Relaxed crystal structures

RbAgO2 (Cmcm), relaxed in r2SCANh:
{"group": "Cmcm", "cell": {"a": 4.573, "b": 12.428, "c": 5.912}, "sites": [["Rb", "4c", 0, 0.2029, 0.25], ["Ag", "4c", 0, 0.4975, 0.25], ["O", "8f", 0, 0.3928, 0.5052]]}

RbAuO2 (Cmcm), relaxed in r2SCANh:
{"group": "Cmcm", "cell": {"a": 4.66, "b": 12.281, "c": 6.005}, "sites": [["Rb", "4c", 0, 0.2006, 0.25], ["Au", "4c", 0, 0.4976, 0.25], ["O", "8f", 0, 0.3926, 0.5047]]}

CsAuO2 (Cmcm), relaxed in r2SCANh:
{"group": "Cmcm", "cell": {"a": 5.163, "b": 12.605, "c": 6.025}, "sites": [["Cs", "4c", 0, 0.1936, 0.25], ["Au", "4c", 0, 0.4979, 0.25], ["O", "8f", 0, 0.3958, 0.5042]]}

CsAuS2 (C2/c), relaxed in r2SCANh:
{"group": "C2/c", "cell": {"a": 7.373, "b": 8.469, "c": 8.63, "beta": 99.09}, "sites": [["Cs", "4e", 0, 0.6183, 0.25], ["Au", "4a", 0, 0, 0], ["S", "8f", 0.9231, 0.2158, 0.1369]]}

RbAuO2 (Pmn21), relaxed in r2SCANh:
{"group": "Pmn2_1", "cell": {"a": 5.606, "b": 6.242, "c": 3.811}, "sites": [["Rb", "2a", 0, 0.0551, 0], ["Au", "2a", 0, 0.5107, 0.3094], ["O", "4b", 0.2473, 0.3269, 0.5471]]}

FrAuO2 (Cmcm), relaxed in r2SCANh:
{"group": "Cmcm", "cell": {"a": 5.388, "b": 12.697, "c": 6.031}, "sites": [["Fr", "4c", 0, 0.1903, 0.25], ["Au", "4c", 0, 0.4981, 0.25], ["O", "8f", 0, 0.3966, 0.5038]]}

CsAuO2 (Immm), relaxed in r2SCANh:
{"group": "Immm", "cell": {"a": 5.147, "b": 12.669, "c": 6.021}, "sites": [["Cs", "4h", 0, 0.3046, 0.5], ["Au", "2a", 0, 0, 0], ["Au", "2c", 0.5, 0.5, 0], ["O", "8l", 0, 0.1038, 0.2488]]}

CsAuO2 (Pmma), relaxed in r2SCANh:
{"group": "Pmma", "cell": {"a": 6.077, "b": 6.471, "c": 5.365}, "sites": [["Cs", "2f", 0.25, 0.5, 0.288], ["Au", "2e", 0.25, 0, -0.0028], ["O", "4g", 0, 0.2013, 0]]}

CsAuO2 (C2/c), relaxed in r2SCANh:
{"group": "C2/c", "cell": {"a": 7.148, "b": 9.879, "c": 5.924, "beta": 107.99}, "sites": [["Cs", "4e", 0, 0.3472, 0.25], ["Au", "4a", 0, 0, 0], ["O", "8f", 0.19, 0.0381, 0.3208]]}

RbAuO2 (C2/c), relaxed in r2SCANh:
{"group": "C2/c", "cell": {"a": 6.953, "b": 9.131, "c": 5.91, "beta": 109.23}, "sites": [["Rb", "4e", 0, 0.3529, 0.25], ["Au", "4a", 0, 0, 0], ["O", "8f", 0.1964, 0.0431, 0.3261]]}
